Relaxed structures: P6/mmm YGa2(0001) on I-42m Zr3GeO8(001)

5 cells of YGa2(0001) on 3 of Zr3GeO8(001), with [1-100] along [110]; the film is strained by +2.1% and −1.8% in the plane and +0.0% along its normal. The learned potential PET-MAD placed the film on the substrate, for up to three pairs of terminations. DFT then relaxed up to 6 Å on each side of the interface, with the rest of the substrate held and the rest of the film rigid, and the same atoms of each slab alone.

The interface (30 Ga, 12 Ge, 96 O, 15 Y and 36 Zr atoms), relaxed in r2SCAN+rVV10:
189
Lattice="5.0088 5.0088 0 -10.0177 5.0088 0 0 0 46.08" pbc="T T F"
O 1.334 1.342 7.045
O -6.355 3.671 7.044
O -1.346 3.671 7.044
O 3.663 3.671 7.044
O -3.675 6.351 7.045
O 1.334 6.351 7.045
Ge -2.51 2.505 7.75
Ge 2.499 2.505 7.75
Ge -2.51 7.514 7.75
Zr -5.015 5.011 7.981
Zr -0.006 5.011 7.981
Zr 5.003 5.011 7.981
O -1.429 1.425 8.712
O -3.591 3.585 8.713
O 1.418 3.585 8.713
O -6.438 6.434 8.712
O -1.429 6.434 8.712
O -3.591 8.594 8.713
O 0.961 0.966 9.647
O -5.98 4.044 9.646
O -0.971 4.044 9.646
O 4.038 4.044 9.646
O -4.048 5.975 9.647
O 0.961 5.975 9.647
Zr -5.01 2.507 10.537
Zr -0.002 2.507 10.537
Zr -7.517 5.012 10.537
Zr -2.508 5.012 10.537
Zr 2.501 5.012 10.537
Zr -5.01 7.516 10.537
O -1.531 1.532 11.467
O -3.479 3.48 11.466
O 1.53 3.48 11.466
O -6.539 6.541 11.467
O -1.531 6.541 11.467
O -3.479 8.489 11.466
O 1.069 1.069 12.229
O -6.078 3.94 12.229
O -1.069 3.94 12.229
O 3.94 3.94 12.229
O -3.94 6.078 12.229
O 1.069 6.078 12.229
Ge 0 0 13.166
Zr -2.504 2.504 13.166
Zr 2.504 2.504 13.166
Ge -5.009 5.009 13.166
Ge 0 5.009 13.166
Zr -2.504 7.513 13.166
O -1.069 1.069 14.103
O -3.94 3.94 14.103
O 1.069 3.94 14.103
O -6.078 6.078 14.103
O -1.069 6.078 14.103
O -3.94 8.949 14.103
O 1.519 1.519 14.828
O -6.528 3.49 14.828
O -1.519 3.49 14.828
O 3.49 3.49 14.828
O -3.49 6.528 14.828
O 1.519 6.528 14.828
Zr -5.009 2.504 15.78
Zr 0 2.504 15.78
Zr -7.513 5.009 15.78
Zr -2.504 5.009 15.78
Zr 2.504 5.009 15.78
Zr -5.009 7.513 15.78
O -0.986 0.986 16.732
O -4.023 4.023 16.732
O 0.985 4.023 16.732
O -5.994 5.994 16.732
O -0.986 5.994 16.732
O -4.023 9.032 16.732
O 1.435 1.435 17.456
O -6.444 3.573 17.456
O -1.435 3.573 17.456
O 3.573 3.573 17.456
O -3.573 6.444 17.456
O 1.435 6.444 17.456
Zr 0 0 18.393
Ge -2.504 2.504 18.393
Ge 2.504 2.504 18.393
Zr -5.009 5.009 18.393
Zr 0 5.009 18.393
Ge -2.504 7.513 18.393
O -1.435 1.435 19.33
O -3.573 3.573 19.33
O 1.435 3.573 19.33
O -6.444 6.444 19.33
O -1.435 6.444 19.33
O -3.573 8.582 19.33
O 0.986 0.985 20.055
O -5.994 4.023 20.055
O -0.986 4.023 20.055
O 4.023 4.023 20.055
O -4.023 5.994 20.055
O 0.985 5.994 20.055
Zr -5.009 2.504 21.007
Zr 0 2.504 21.007
Zr -7.513 5.009 21.007
Zr -2.504 5.009 21.007
Zr 2.504 5.009 21.007
Zr -5.009 7.513 21.007
O -1.516 1.519 21.946
O -3.49 8.502 21.946
O -3.489 3.491 21.95
O 1.507 3.491 21.978
O -6.527 6.516 21.978
O -1.517 6.528 21.951
O 1.07 1.069 22.709
O -6.081 3.942 22.689
O -1.067 3.936 22.688
O 3.926 3.926 22.66
O -3.944 6.096 22.689
O 1.087 6.074 22.689
Zr -2.496 2.508 23.628
Zr 2.481 2.481 23.639
Ge -5.001 5.009 23.601
Ge -0.001 5.016 23.601
Ge 4.992 4.992 23.592
Zr -2.501 7.523 23.628
O -1.077 1.047 24.519
O -3.937 3.942 24.517
O -1.066 6.081 24.518
O -3.963 8.94 24.518
O 1.051 3.978 24.594
O -6.039 6.06 24.596
O -6.525 8.5 25.234
O -1.494 3.448 25.306
O -6.569 3.515 25.307
O -3.425 6.519 25.319
O 1.511 6.591 25.321
O 1.568 1.569 25.423
Zr 2.494 5.03 26.069
Zr -4.982 7.506 26.071
Zr -5.037 2.643 26.197
Zr -2.365 4.98 26.198
Zr 0.033 2.546 26.336
Zr -7.465 5.046 26.338
O -3.924 4.088 27.142
O -0.924 6.098 27.147
O -1.235 1.084 27.157
O -3.916 8.784 27.158
O 1.434 3.951 27.424
O -6.077 6.45 27.419
Y -4.907 4.785 28.961
Y -0.212 5.095 28.954
Y -7.558 7.465 29.031
Y -3.434 8.681 29.25
Y -1.314 1.545 29.253
Ga -3.863 2.215 30.655
Ga -2.783 6.136 30.671
Ga -5.848 9.159 30.927
Ga 0.246 3.173 31.158
Ga -6.829 5.243 31.155
Ga -2.14 3.848 31.264
Ga 1.891 4.92 31.29
Ga -5.085 6.885 31.305
Ga -1.143 7.867 31.256
Ga -9.165 5.848 31.389
Y -1.471 1.553 33.213
Y -4.439 4.533 33.153
Y -0.458 5.56 33.157
Y -7.451 7.564 33.225
Y -3.432 8.529 33.213
Ga -3.795 2.197 35.201
Ga 0.212 3.199 35.201
Ga -2.106 3.885 35.208
Ga 1.901 4.886 35.208
Ga -6.8 5.203 35.201
Ga -9.118 5.888 35.208
Ga -2.793 6.204 35.201
Ga -5.111 6.89 35.208
Ga -1.104 7.892 35.208
Ga -5.798 9.21 35.201
Y -1.447 1.538 37.246
Y -4.453 4.543 37.246
Y -0.446 5.545 37.246
Y -7.458 7.548 37.246
Y -3.451 8.55 37.246
Ga -3.798 2.195 39.066
Ga 0.209 3.197 39.066
Ga -2.111 3.882 39.058
Ga 1.896 4.884 39.058
Ga -6.803 5.2 39.066
Ga -9.123 5.886 39.058
Ga -2.796 6.202 39.066
Ga -5.116 6.888 39.058
Ga -1.109 7.889 39.058
Ga -5.801 9.207 39.066

The strained slab of P6/mmm YGa2(0001) alone (30 Ga and 15 Y atoms), relaxed in r2SCAN+rVV10:
45
Lattice="5.0088 5.0088 0 -10.0177 5.0088 0 0 0 23.04" pbc="T T F"
Y -1.475 1.524 6.672
Y -4.48 4.529 6.672
Y -0.473 5.531 6.672
Y -7.485 7.535 6.672
Y -3.478 8.536 6.672
Ga -3.822 2.181 8.505
Ga 0.185 3.183 8.505
Ga -2.132 3.872 8.507
Ga 1.875 4.874 8.507
Ga -6.828 5.186 8.505
Ga -9.145 5.876 8.507
Ga -2.821 6.188 8.505
Ga -5.138 6.878 8.507
Ga -1.13 7.879 8.507
Ga -5.826 9.193 8.505
Y -1.474 1.524 10.596
Y -4.479 4.529 10.596
Y -0.472 5.531 10.596
Y -7.485 7.535 10.596
Y -3.478 8.537 10.596
Ga -3.821 2.184 12.562
Ga 0.186 3.185 12.562
Ga -2.132 3.871 12.569
Ga 1.875 4.873 12.569
Ga -6.826 5.189 12.562
Ga -9.144 5.874 12.569
Ga -2.819 6.191 12.562
Ga -5.137 6.876 12.569
Ga -1.13 7.878 12.569
Ga -5.824 9.196 12.562
Y -1.473 1.524 14.607
Y -4.479 4.529 14.607
Y -0.471 5.531 14.607
Y -7.484 7.535 14.607
Y -3.477 8.536 14.607
Ga -3.824 2.181 16.427
Ga 0.184 3.183 16.427
Ga -2.137 3.868 16.419
Ga 1.87 4.87 16.419
Ga -6.829 5.186 16.427
Ga -9.149 5.872 16.419
Ga -2.822 6.188 16.427
Ga -5.142 6.874 16.419
Ga -1.135 7.875 16.419
Ga -5.827 9.193 16.427

The interface (30 Ga, 12 Ge, 96 O, 15 Y and 36 Zr atoms), relaxed in r2SCAN+rVV10:
189
Lattice="5.0088 5.0088 0 -10.0177 5.0088 0 0 0 46.08" pbc="T T F"
O 1.163 1.177 7.115
O -6.179 3.853 7.116
O -1.17 3.853 7.116
O 3.839 3.853 7.116
O -3.845 6.186 7.115
O 1.163 6.186 7.115
Zr -5.014 2.514 8.074
Zr -0.005 2.514 8.074
Zr -7.52 5.018 8.073
Zr -2.511 5.018 8.073
Zr 2.498 5.018 8.073
Zr -5.014 7.523 8.074
O -1.504 1.508 8.965
O -3.507 3.511 8.964
O 1.502 3.511 8.964
O -6.513 6.516 8.965
O -1.504 6.516 8.965
O -3.507 8.52 8.964
O 1.074 1.077 9.791
O -6.082 3.934 9.791
O -1.073 3.934 9.791
O -3.935 6.085 9.791
O 1.074 6.085 9.791
O -6.082 8.943 9.791
Ge 0 0 10.702
Zr -2.505 2.506 10.678
Zr 2.503 2.506 10.678
Ge -5.009 5.009 10.702
Ge 0 5.009 10.702
Zr -2.505 7.514 10.678
O -1.079 1.078 11.614
O -3.929 3.932 11.614
O 1.079 3.932 11.614
O -6.087 6.087 11.614
O -1.079 6.087 11.614
O -3.929 8.941 11.614
O 1.519 1.519 12.357
O -6.528 3.49 12.357
O -1.519 3.49 12.357
O 3.49 3.49 12.357
O -3.49 6.528 12.357
O 1.519 6.528 12.357
Zr -5.009 2.504 13.309
Zr 0 2.504 13.309
Zr -7.513 5.009 13.309
Zr -2.504 5.009 13.309
Zr 2.504 5.009 13.309
Zr -5.009 7.513 13.309
O -0.986 0.986 14.261
O -4.023 4.023 14.261
O 0.985 4.023 14.261
O -5.994 5.994 14.261
O -0.986 5.994 14.261
O -4.023 9.032 14.261
O 1.435 1.435 14.986
O -6.444 3.573 14.986
O -1.435 3.573 14.986
O 3.573 3.573 14.986
O -3.573 6.444 14.986
O 1.435 6.444 14.986
Zr 0 0 15.922
Ge -2.504 2.504 15.922
Ge 2.504 2.504 15.922
Zr -5.009 5.009 15.922
Zr 0 5.009 15.922
Ge -2.504 7.513 15.922
O -1.435 1.435 16.86
O -3.573 3.573 16.86
O 1.435 3.573 16.86
O -6.444 6.444 16.86
O -1.435 6.444 16.86
O -3.573 8.582 16.86
O 0.986 0.985 17.584
O -5.994 4.023 17.584
O -0.986 4.023 17.584
O 4.023 4.023 17.584
O -4.023 5.994 17.584
O 0.985 5.994 17.584
Zr -5.009 2.504 18.536
Zr 0 2.504 18.536
Zr -7.513 5.009 18.536
Zr -2.504 5.009 18.536
Zr 2.504 5.009 18.536
Zr -5.009 7.513 18.536
O -1.519 1.519 19.488
O -3.49 3.49 19.488
O 1.519 3.49 19.488
O -6.528 6.528 19.488
O -1.519 6.528 19.488
O -3.49 8.499 19.488
O 1.069 1.069 20.213
O -6.078 3.94 20.213
O -1.069 3.94 20.213
O 3.94 3.94 20.213
O -3.94 6.078 20.213
O 1.069 6.078 20.213
Ge 0 0 21.15
Zr -2.504 2.504 21.15
Zr 2.504 2.504 21.15
Ge -5.009 5.009 21.15
Ge 0 5.009 21.15
Zr -2.504 7.513 21.15
O -1.068 1.062 22.085
O -3.948 3.941 22.087
O 1.075 3.942 22.066
O -6.075 6.075 22.079
O -1.066 6.084 22.066
O -3.944 8.948 22.077
O -6.537 3.488 22.836
O -1.516 3.494 22.792
O -8.504 6.52 22.811
O -3.495 6.522 22.814
O -6.532 8.489 22.839
O 1.523 6.533 22.855
Zr -0.014 2.489 23.738
Zr -2.519 4.994 23.747
Zr -7.539 5.002 23.778
Zr 2.497 4.991 23.776
Zr -5.014 7.485 23.773
Zr -0.019 7.51 23.775
O -1.075 1.063 24.74
O -3.951 3.936 24.747
O 1.014 3.958 24.673
O -6.053 6.02 24.723
O -1.045 6.026 24.674
O -4.008 8.975 24.716
O -1.417 3.607 25.431
O -6.416 3.575 25.531
O 3.565 3.613 25.542
O -8.607 6.373 25.463
O -3.635 6.421 25.473
O 1.378 6.374 25.601
Zr -0.02 0.022 26.344
Ge -2.478 2.516 26.349
Zr -0.055 4.95 26.315
Ge 2.455 2.484 26.375
Zr -4.992 4.995 26.352
Ge -2.522 7.476 26.384
O 1.263 3.457 27.268
O -1.522 6.3 27.279
O -1.453 1.508 27.415
O -3.512 3.508 27.433
O -6.456 6.49 27.379
O -3.522 8.593 27.38
Y -5.372 7.994 28.922
Y 0.131 2.467 28.973
Y -7.022 4.653 28.961
Y -2.584 5.209 28.975
Y 1.407 6.615 29.108
Ga 2.036 4.064 30.799
Ga -1.038 7.12 30.839
Ga -9.088 5.086 30.929
Ga -2.014 3.075 31.035
Ga -5.011 6.026 30.995
Ga -0.288 4.798 31.109
Ga -7.35 6.773 31.121
Ga -3.33 7.764 31.157
Ga -1.372 0.741 31.27
Ga -4.353 3.729 31.264
Y 0.355 2.432 33.095
Y -6.701 4.418 33.119
Y -2.656 5.437 33.103
Y 1.322 6.41 33.137
Y -5.689 8.409 33.116
Ga -1.329 0.754 35.132
Ga -2.016 3.074 35.125
Ga -4.335 3.76 35.132
Ga 1.991 4.076 35.125
Ga -0.327 4.761 35.132
Ga -9.029 5.077 35.125
Ga -5.022 6.079 35.125
Ga -7.34 6.765 35.132
Ga -1.015 7.081 35.125
Ga -3.333 7.766 35.132
Y 0.331 2.414 37.17
Y -6.681 4.418 37.17
Y -2.674 5.42 37.17
Y 1.333 6.421 37.17
Y -5.679 8.425 37.17
Ga -1.334 0.752 38.983
Ga -2.019 3.071 38.991
Ga -4.34 3.757 38.983
Ga 1.988 4.073 38.991
Ga -0.332 4.759 38.983
Ga -9.031 5.075 38.991
Ga -5.024 6.077 38.991
Ga -7.345 6.762 38.983
Ga -1.017 7.079 38.991
Ga -3.338 7.764 38.983

The interface (30 Ga, 12 Ge, 96 O, 15 Y and 36 Zr atoms), relaxed in r2SCAN+rVV10:
189
Lattice="5.0088 5.0088 0 -10.0177 5.0088 0 0 0 46.08" pbc="T T F"
O 1.163 1.177 6.996
O -6.179 3.853 6.997
O -1.17 3.853 6.997
O 3.839 3.853 6.997
O -3.845 6.186 6.996
O 1.163 6.186 6.996
Zr -5.014 2.514 7.954
Zr -0.005 2.514 7.954
Zr -7.52 5.018 7.953
Zr -2.511 5.018 7.953
Zr 2.498 5.018 7.953
Zr -5.014 7.523 7.954
O -1.504 1.508 8.846
O -3.507 3.511 8.844
O 1.502 3.511 8.844
O -6.513 6.516 8.846
O -1.504 6.516 8.846
O -3.507 8.52 8.844
O 1.074 1.077 9.671
O -6.082 3.934 9.671
O -1.073 3.934 9.671
O -3.935 6.085 9.671
O 1.074 6.085 9.671
O -6.082 8.943 9.671
Ge 0 0 10.582
Zr -2.505 2.506 10.558
Zr 2.503 2.506 10.558
Ge -5.009 5.009 10.582
Ge 0 5.009 10.582
Zr -2.505 7.514 10.558
O -1.079 1.078 11.494
O -3.929 3.932 11.495
O 1.079 3.932 11.495
O -6.087 6.087 11.494
O -1.079 6.087 11.494
O -3.929 8.941 11.495
O 1.519 1.519 12.237
O -6.528 3.49 12.237
O -1.519 3.49 12.237
O 3.49 3.49 12.237
O -3.49 6.528 12.237
O 1.519 6.528 12.237
Zr -5.009 2.504 13.189
Zr 0 2.504 13.189
Zr -7.513 5.009 13.189
Zr -2.504 5.009 13.189
Zr 2.504 5.009 13.189
Zr -5.009 7.513 13.189
O -0.986 0.986 14.141
O -4.023 4.023 14.141
O 0.985 4.023 14.141
O -5.994 5.994 14.141
O -0.986 5.994 14.141
O -4.023 9.032 14.141
O 1.435 1.435 14.866
O -6.444 3.573 14.866
O -1.435 3.573 14.866
O 3.573 3.573 14.866
O -3.573 6.444 14.866
O 1.435 6.444 14.866
Zr 0 0 15.803
Ge -2.504 2.504 15.803
Ge 2.504 2.504 15.803
Zr -5.009 5.009 15.803
Zr 0 5.009 15.803
Ge -2.504 7.513 15.803
O -1.435 1.435 16.74
O -3.573 3.573 16.74
O 1.435 3.573 16.74
O -6.444 6.444 16.74
O -1.435 6.444 16.74
O -3.573 8.582 16.74
O 0.986 0.985 17.465
O -5.994 4.023 17.465
O -0.986 4.023 17.465
O 4.023 4.023 17.465
O -4.023 5.994 17.465
O 0.985 5.994 17.465
Zr -5.009 2.504 18.416
Zr 0 2.504 18.416
Zr -7.513 5.009 18.416
Zr -2.504 5.009 18.416
Zr 2.504 5.009 18.416
Zr -5.009 7.513 18.416
O -1.519 1.519 19.368
O -3.49 3.49 19.368
O 1.519 3.49 19.368
O -6.528 6.528 19.368
O -1.519 6.528 19.368
O -3.49 8.499 19.368
O 1.069 1.069 20.093
O -6.078 3.94 20.093
O -1.069 3.94 20.093
O 3.94 3.94 20.093
O -3.94 6.078 20.093
O 1.069 6.078 20.093
Ge 0 0 21.03
Zr -2.504 2.504 21.03
Zr 2.504 2.504 21.03
Ge -5.009 5.009 21.03
Ge 0 5.009 21.03
Zr -2.504 7.513 21.03
O -3.939 3.932 21.945
O -6.079 6.085 21.944
O -1.075 1.058 21.962
O 1.075 3.951 21.962
O -1.065 6.076 21.962
O -3.944 8.951 21.962
O 1.506 1.53 22.722
O -6.537 3.495 22.695
O -1.505 3.477 22.721
O 3.481 3.48 22.729
O -3.48 6.521 22.695
O 1.529 6.536 22.728
Zr -5.014 2.524 23.631
Zr -7.549 5.008 23.638
Zr -2.47 5.007 23.637
Zr 2.503 5.008 23.647
Zr -5.007 7.488 23.632
Zr -0.002 2.502 23.701
O -3.984 4.014 24.54
O -6.027 5.991 24.539
O -1.013 0.982 24.605
O 1.02 4.014 24.606
O -1.002 6.038 24.587
O -4 8.976 24.588
O -6.355 3.566 25.341
O -3.654 6.437 25.34
O -1.408 3.626 25.426
O -8.601 6.377 25.427
O 1.414 6.459 25.473
O -6.413 8.552 25.473
Zr -5.005 5.002 26.17
Ge -2.501 7.507 26.176
Zr 0.032 5.052 26.274
Zr -5.035 9.961 26.275
Ge -2.504 2.559 26.361
Ge -7.506 7.445 26.363
O -3.604 3.739 27.133
O -6.406 6.264 27.134
O -1.555 6.361 27.109
O -3.446 8.652 27.11
O -1.336 1.513 27.19
O 1.344 3.482 27.191
Ga -3.827 4.601 29.113
Ga -6.186 5.407 29.109
Ga 0.333 5.675 29.116
Ga -2.046 6.312 29.107
Ga -2.955 8.701 29.108
Ga -5.336 9.335 29.114
Ga -0.921 1.675 29.187
Ga 0.929 3.319 29.187
Ga -3.195 2.354 29.836
Ga -6.817 7.651 29.845
Y -5.633 3.021 31.061
Y -1.379 4.119 31.056
Y -8.634 5.884 31.056
Y -4.375 6.984 31.061
Y 2.507 5.004 31.207
Ga -3.16 2.381 32.909
Ga -6.849 7.624 32.898
Ga -2.858 8.669 33.048
Ga -0.835 1.661 33.131
Ga 0.846 3.337 33.144
Ga -2.143 6.346 33.058
Ga -3.847 4.675 33.191
Ga -6.164 5.332 33.207
Ga 0.18 5.677 33.277
Ga -5.181 9.337 33.284
Y -5.505 3 35.121
Y -1.498 4.002 35.121
Y 2.509 5.003 35.121
Y -8.511 6.005 35.121
Y -4.504 7.007 35.121
Ga -0.841 1.656 37.173
Ga -3.16 2.341 37.179
Ga 0.847 3.343 37.179
Ga -3.846 4.662 37.173
Ga -6.165 5.346 37.179
Ga 0.161 5.663 37.173
Ga -2.158 6.348 37.179
Ga -6.852 7.667 37.173
Ga -2.845 8.669 37.173
Ga -5.163 9.353 37.179
Y -5.512 3.001 39.072
Y -1.505 4.003 39.072
Y 2.502 5.005 39.072
Y -8.517 6.006 39.072
Y -4.51 7.008 39.072

The strained slab of P6/mmm YGa2(0001) alone (30 Ga and 15 Y atoms), relaxed in r2SCAN+rVV10:
45
Lattice="5.0088 5.0088 0 -10.0177 5.0088 0 0 0 23.04" pbc="T T F"
Ga -0.831 1.653 6.665
Ga -3.161 2.337 6.671
Ga 0.846 3.339 6.672
Ga -3.836 4.659 6.671
Ga -6.167 5.342 6.678
Ga 0.171 5.66 6.667
Ga -2.159 6.344 6.673
Ga -6.841 7.664 6.673
Ga -2.834 8.666 6.668
Ga -5.165 9.349 6.669
Y -5.502 2.995 8.424
Y -1.494 3.997 8.424
Y 2.512 5.002 8.424
Y -8.51 6.002 8.424
Y -4.5 7.005 8.424
Ga -0.836 1.651 10.495
Ga -3.154 2.34 10.531
Ga 0.853 3.342 10.531
Ga -3.841 4.657 10.496
Ga -6.159 5.346 10.53
Ga 0.166 5.659 10.497
Ga -2.152 6.347 10.529
Ga -6.846 7.662 10.493
Ga -2.839 8.664 10.497
Ga -5.158 9.353 10.534
Y -5.5 2.999 12.478
Y -1.493 4.001 12.478
Y 2.514 5.002 12.478
Y -8.505 6.004 12.478
Y -4.498 7.006 12.478
Ga -0.836 1.656 14.53
Ga -3.154 2.34 14.537
Ga 0.853 3.342 14.537
Ga -3.841 4.661 14.53
Ga -6.159 5.346 14.537
Ga 0.166 5.663 14.53
Ga -2.152 6.347 14.537
Ga -6.846 7.666 14.53
Ga -2.839 8.668 14.53
Ga -5.158 9.353 14.537
Y -5.506 3 16.43
Y -1.499 4.002 16.43
Y 2.508 5.004 16.43
Y -8.512 6.005 16.43
Y -4.505 7.007 16.43
